Relaxed crystal structures

HoScO3 (Pnma), relaxed in r2SCAN:
{"group": "Pnma", "cell": {"a": 5.691, "b": 7.894, "c": 5.388}, "sites": [["Ho", "4c", 0.064, 0.25, 0.4789], ["Sc", "4a", 0, 0, 0], ["O", "4c", 0.4416, 0.25, 0.6327], ["O", "8d", 0.1933, 0.5694, 0.6903]]}

CaZrO3 (Pm-3m), relaxed in r2SCAN:
{"group": "Pm-3m", "cell": {"a": 4.112}, "sites": [["Ca", "1b", 0.5, 0.5, 0.5], ["Zr", "1a", 0, 0, 0], ["O", "3d", 0.5, 0, 0]]}
